Relaxed structures from a DFT study of the aqueous equilibrium [Ga(H3SiO4)(H2O)5]²⁺ + H3SiO4⁻ ⇌ [Ga(H3SiO4)2(H2O)4]⁺ + H2O; ligand, in any protonation state: silicate

They can include metastable forms and fragments. Learned potentials proposed many of the starting structures.

A dissolved species (1 Ga, 14 H, 12 O and 2 Si atoms, charge +1, singlet), relaxed in B3LYP-D4 in a continuum of water:
29
pbc="F F F"
Ga -0.053 -0.03 0.034
O 0.357 0.529 1.783
Si 0.639 1.977 2.387
O -0.728 2.869 2.095
O 1.925 2.602 1.559
O 1.047 2.017 3.97
O -0.461 -0.565 -1.724
Si -0.698 -2.01 -2.354
O 0.698 -2.86 -2.083
O -1.111 -2.035 -3.936
O -1.961 -2.683 -1.529
O -1.42 1.517 -0.172
O -1.581 -1.218 0.765
O 1.506 1.127 -0.708
O 1.265 -1.621 0.281
H 1.319 -2.195 -0.522
H -1.365 -1.699 1.581
H -0.453 -1.783 -4.601
H -1.349 2.19 0.548
H 2.211 3.518 1.696
H 1.823 1.809 -0.066
H -2.226 -3.603 -1.681
H -0.763 3.812 2.313
H 0.381 1.793 4.637
H -1.366 1.995 -1.016
H 0.766 -3.796 -2.325
H 1.316 1.586 -1.543
H -1.89 -1.888 0.109
H 2.172 -1.353 0.501

A dissolved species (1 Ga, 14 H, 12 O and 2 Si atoms, charge +1, singlet), relaxed in B3LYP-D4 in a continuum of water:
29
pbc="F F F"
Ga 0.105 -0.079 0.01
O 0.414 0.562 1.751
Si 0.66 2.037 2.303
O 1.996 2.626 1.53
O 0.963 2.149 3.905
O -0.683 2.914 1.882
O -0.2 -0.704 -1.738
Si -0.582 -2.158 -2.278
O 0.631 -3.152 -1.75
O -0.82 -2.232 -3.893
O -1.962 -2.745 -1.58
O -1.314 1.407 -0.3
O -1.394 -1.314 0.781
O 1.645 1.103 -0.722
O 1.472 -1.596 0.322
H 1.461 -1.974 1.217
H -1.876 -1.833 0.099
H -0.172 -1.824 -4.488
H -1.258 2.137 0.364
H 0.256 1.945 4.535
H 1.947 1.791 -0.081
H -2.818 -2.543 -1.989
H 2.268 3.55 1.638
H -0.728 3.866 2.058
H -1.288 1.817 -1.181
H 0.551 -4.114 -1.836
H 1.454 1.557 -1.559
H -2.063 -0.849 1.31
H 1.335 -2.344 -0.31

A dissolved species (1 Ga, 14 H, 12 O and 2 Si atoms, charge +1, singlet), relaxed in B3LYP-D4 in a continuum of water:
29
pbc="F F F"
Ga 0.132 -0.045 0.003
O 0.463 0.59 1.742
Si 0.7 2.066 2.297
O 2.01 2.679 1.497
O 1.041 2.174 3.892
O -0.664 2.925 1.912
O -0.187 -0.664 -1.743
Si -0.565 -2.115 -2.287
O 0.639 -3.129 -1.779
O -0.725 -2.047 -3.912
O -1.936 -2.716 -1.572
O -1.294 1.438 -0.288
O -1.354 -1.286 0.788
O 1.661 1.143 -0.742
O 1.501 -1.565 0.297
H 1.497 -1.943 1.192
H -1.833 -1.816 0.11
H -0.954 -2.849 -4.405
H -1.242 2.158 0.386
H 0.351 1.961 4.539
H 1.956 1.841 -0.109
H -2.797 -2.495 -1.959
H 2.272 3.606 1.605
H -0.719 3.875 2.096
H -1.265 1.861 -1.162
H 0.515 -4.09 -1.796
H 1.466 1.584 -1.585
H -2.027 -0.826 1.317
H 1.359 -2.313 -0.334

A dissolved species (1 Ga, 14 H, 12 O and 2 Si atoms, charge +1, singlet), relaxed in B3LYP-D4 in a continuum of water:
29
pbc="F F F"
Ga -0.308 0.492 -0.648
O 1.429 0.6 -1.358
Si 2.801 -0.074 -0.903
O 3.092 0.388 0.656
O 2.573 -1.714 -0.978
O 4.111 0.381 -1.772
O -2.034 0.366 0.087
Si -2.581 -0.415 1.366
O -4.2 -0.325 1.586
O -1.764 0.188 2.675
O -2.227 -2.017 1.164
O -0.127 -1.569 -0.54
O 0.458 0.902 1.241
O -0.559 2.531 -0.925
O -1.083 0.235 -2.544
H 3.82 -0.008 1.158
H 3.278 -2.318 -0.7
H 4.166 0.13 -2.706
H -4.597 0.53 1.811
H -1.925 -0.172 3.561
H -2.364 -2.646 1.889
H 0.786 -1.933 -0.536
H -0.686 -2.022 0.129
H 1.402 0.668 1.383
H -0.088 0.615 2.005
H 0.28 3.024 -0.932
H -1.116 2.956 -0.251
H -1.986 0.577 -2.662
H -0.549 0.629 -3.255

A dissolved species (1 Ga, 14 H, 12 O and 2 Si atoms, charge +1, singlet), relaxed in B3LYP-D4 in a continuum of water:
29
pbc="F F F"
Ga 0.222 -0.068 0.048
O -0.707 1.479 0.596
Si -0.183 2.911 1.054
O -1.335 4.031 1.358
O 0.757 2.643 2.394
O 0.734 3.504 -0.187
O -0.902 -0.589 -1.374
Si -1.46 -2.016 -1.801
O -2.264 -2.64 -0.492
O -2.437 -1.868 -3.102
O -0.142 -2.973 -2.122
O 1.457 1.05 -1.179
O 1.521 -1.631 -0.41
O 1.566 0.16 1.623
O -0.793 -1.285 1.379
H 2.506 0.111 1.383
H -2.559 -3.563 -0.471
H -1.409 -1.905 0.914
H 1.235 4.327 -0.091
H -0.227 -3.935 -2.202
H 1.11 -2.27 -1.044
H 2.4 0.818 -1.154
H -1.897 3.929 2.141
H 1.393 2.017 -0.986
H -2.875 -2.649 -3.473
H 1.247 3.368 2.812
H 1.441 1.027 2.084
H -0.234 -1.827 1.959
H 1.837 -2.156 0.344

A dissolved species (1 Ga, 14 H, 12 O and 2 Si atoms, charge +1, singlet), relaxed in B3LYP-D4 in a continuum of water:
29
pbc="F F F"
Ga -0.519 -0.607 -0.699
O 0.824 0.459 -1.462
Si 1.26 1.973 -1.221
O -0.054 2.898 -1.612
O 2.597 2.462 -2.022
O 1.61 2.097 0.393
O 0.059 0.12 1.217
Si -0.073 -0.771 2.614
O 0.234 0.094 3.95
O -1.602 -1.289 2.694
O 1.03 -1.962 2.344
O -1.907 -1.593 0.1
O -1.862 0.982 -0.826
O -0.926 -1.383 -2.561
O 0.876 -2.141 -0.422
H -0.633 -0.829 -3.305
H -1.928 -1.491 1.762
H 0.57 -3.003 -0.751
H 1.767 2.954 0.817
H -1.478 1.801 -1.217
H 1.148 0.258 4.229
H -1.84 -2.534 -0.122
H 2.56 2.568 -2.985
H 1.101 -2.719 2.946
H -0.04 3.861 -1.499
H -1.858 -1.604 -2.729
H 0.695 0.883 1.131
H 1.078 -2.274 0.535
H -2.689 0.791 -1.299

A dissolved species (1 Ga, 14 H, 12 O and 2 Si atoms, charge +1, singlet), relaxed in B3LYP-D4 in a continuum of water:
29
pbc="F F F"
Ga -0.482 -0.276 0.521
O 0.374 1.085 -0.47
Si -0.216 2.355 -1.228
O 0.86 3.241 -2.081
O -1.328 1.792 -2.314
O -0.958 3.272 -0.062
O 0.384 -1.793 -0.178
Si 1.908 -2.2 -0.393
O 2.468 -1.622 -1.824
O 2.732 -1.536 0.891
O 2.175 -3.822 -0.451
O 0.852 -0.057 2.072
O -1.576 -1.559 1.722
O -1.603 1.154 1.55
O -2.031 -0.425 -0.857
H 1.532 3.752 -1.605
H -1.879 2.401 -2.829
H -1.461 4.066 -0.298
H 3.308 -1.958 -2.17
H 3.697 -1.588 0.948
H 1.991 -4.347 0.342
H 0.548 -0.433 2.915
H 1.684 -0.544 1.831
H -1.464 -2.481 1.435
H -2.535 -1.411 1.797
H -1.508 2.046 1.129
H -2.557 0.984 1.608
H -2.926 -0.4 -0.479
H -1.989 0.306 -1.522

A dissolved species (1 Ga, 14 H, 12 O and 2 Si atoms, charge +1, singlet), relaxed in B3LYP-D4 in a continuum of water:
29
pbc="F F F"
Ga 0.232 -0.213 0.141
O -0.721 1.395 0.405
Si -0.243 2.834 0.881
O 0.959 3.315 -0.157
O -1.503 3.875 0.877
O 0.404 2.652 2.398
O -0.579 -0.784 -1.448
Si -1.47 -1.994 -1.969
O -2.213 -2.628 -0.622
O -2.557 -1.423 -3.056
O -0.666 -3.197 -2.755
O 1.743 0.789 -0.868
O 1.472 -1.895 0.02
O 1.277 0.097 1.928
O -1.013 -1.31 1.339
H 2.245 0.046 1.86
H -2.664 -3.484 -0.66
H -1.55 -1.936 0.784
H 0.908 3.364 2.821
H -0.035 -3.732 -2.251
H 2.214 -1.999 0.641
H 2.648 0.534 -0.625
H 1.509 4.09 0.032
H 1.678 1.767 -0.732
H -3.054 -2.056 -3.595
H -1.375 4.797 1.149
H 1.077 0.987 2.311
H -0.564 -1.843 2.016
H 1.839 -2.048 -0.867

A dissolved species with 12 outer waters (1 Ga, 38 H, 24 O and 2 Si atoms, charge +1, singlet), relaxed in B3LYP-D4 in a continuum of water:
65
pbc="F F F"
Ga -1.019 -0.05 0.357
O -0.829 0.454 2.184
Si -0.194 1.794 2.806
O -0.98 3.078 2.133
O 1.386 1.824 2.307
O -0.321 1.877 4.425
O -1.28 -0.53 -1.452
Si -1.368 -1.989 -2.137
O -0.159 -2.955 -1.568
O -1.307 -1.862 -3.765
O -2.793 -2.637 -1.632
O -2.184 1.632 0.127
O -2.735 -1.145 0.82
O 0.697 0.961 -0.225
O 0.114 -1.691 0.789
H 0.291 -2.244 -0.011
H -2.677 -1.601 1.684
H -0.592 -1.242 -4.081
H -1.854 2.374 0.687
H 1.936 2.64 2.476
H 1.117 1.484 0.495
H -2.915 -3.62 -1.676
H -0.541 3.962 2.082
H -0.468 1.051 4.963
H -2.278 1.938 -0.807
H 0.54 -3.314 -2.185
H 0.625 1.516 -1.056
H -2.936 -1.818 0.131
H 0.983 -1.438 1.217
O -2.169 1.725 -2.561
H -1.944 0.781 -2.34
H -2.9 1.707 -3.196
O 0.327 5.478 2.046
H 0.31 5.93 1.187
H 0.001 6.134 2.684
O 2.662 4.129 2.742
H 1.93 4.729 2.471
H 3.389 4.317 2.128
O -3.094 -5.318 -1.807
H -3.99 -5.625 -1.596
H -2.521 -5.794 -1.184
O 2.95 -1.455 -3.389
H 3.058 -1.087 -2.475
H 3.803 -1.328 -3.831
O 0.492 2.107 -2.605
H 0.881 2.97 -2.811
H -0.483 2.203 -2.728
O -1.799 -1.625 3.553
H -1.367 -0.855 3.094
H -1.199 -2.371 3.402
O 1.714 -3.862 -3.216
H 2.271 -3.049 -3.313
H 2.29 -4.519 -2.796
O 0.703 -0.155 -4.379
H 1.528 -0.607 -4.085
H 0.649 0.641 -3.809
O 2.393 -0.833 1.9
H 2.883 -0.76 1.056
H 2.149 0.092 2.114
O -0.871 -0.341 5.844
H -1.234 -0.919 5.132
H -0.087 -0.807 6.173
O 3.08 -0.416 -0.861
H 3.725 0.308 -0.894
H 2.212 0.03 -0.739
